Relaxed crystal structures

Zn2SbI (I-42d), relaxed in HSE06+D3:
{"group": "I-42d", "cell": {"a": 6.148, "c": 12.568}, "sites": [["Sb", "4a", 0, 0, 0], ["I", "4b", 0, 0, 0.5], ["Zn", "8d", 0.2072, 0.25, 0.125]]}

Zn2AsI (I-42d), relaxed in HSE06+D3:
{"group": "I-42d", "cell": {"a": 5.956, "c": 11.882}, "sites": [["As", "4a", 0, 0, 0], ["I", "4b", 0, 0, 0.5], ["Zn", "8d", 0.1806, 0.25, 0.125]]}

Zn2AsBr (I-42d), relaxed in HSE06+D3:
{"group": "I-42d", "cell": {"a": 5.736, "c": 11.795}, "sites": [["As", "4a", 0, 0, 0], ["Br", "4b", 0, 0, 0.5], ["Zn", "8d", 0.2003, 0.25, 0.125]]}

HgZnTe2 (I-42d), relaxed in HSE06+D3:
{"group": "I-42d", "cell": {"a": 6.246, "c": 12.411}, "sites": [["Zn", "4a", 0, 0, 0], ["Hg", "4b", 0, 0, 0.5], ["Te", "8d", 0.2265, 0.25, 0.125]]}

HgZnSe2 (I-42d), relaxed in HSE06+D3:
{"group": "I-42d", "cell": {"a": 5.863, "c": 11.6}, "sites": [["Zn", "4a", 0, 0, 0], ["Hg", "4b", 0, 0, 0.5], ["Se", "8d", 0.2214, 0.25, 0.125]]}

HgZnS2 (I-42d), relaxed in HSE06+D3:
{"group": "I-42d", "cell": {"a": 5.617, "c": 11.069}, "sites": [["Zn", "4a", 0, 0, 0], ["Hg", "4b", 0, 0, 0.5], ["S", "8d", 0.2189, 0.25, 0.125]]}

SrZnTe2 (I-42d), relaxed in HSE06+D3:
{"group": "I-42d", "cell": {"a": 7.66, "c": 8.329}, "sites": [["Zn", "4a", 0, 0, 0], ["Sr", "4b", 0, 0, 0.5], ["Te", "8d", 0.1879, 0.25, 0.125]]}

HgZnSe2 (Pna21), relaxed in HSE06+D3:
{"group": "Pna2_1", "cell": {"a": 7.126, "b": 8.25, "c": 6.787}, "sites": [["Zn", "4a", 0.0791, 0.1258, 0], ["Hg", "4a", 0.0872, 0.6242, 0.0024], ["Se", "4a", 0.0698, 0.1125, 0.3589], ["Se", "4a", 0.0958, 0.6373, 0.3896]]}

HgZnSe2 (P3221), relaxed in HSE06+D3:
{"group": "P3_221", "cell": {"a": 4.045, "c": 19.07}, "sites": [["Hg", "3a", 0.661, 0, "2/3"], ["Zn", "3b", 0.5943, 0, "1/6"], ["Se", "6c", 0.5031, -0.0373, 0.4252]]}
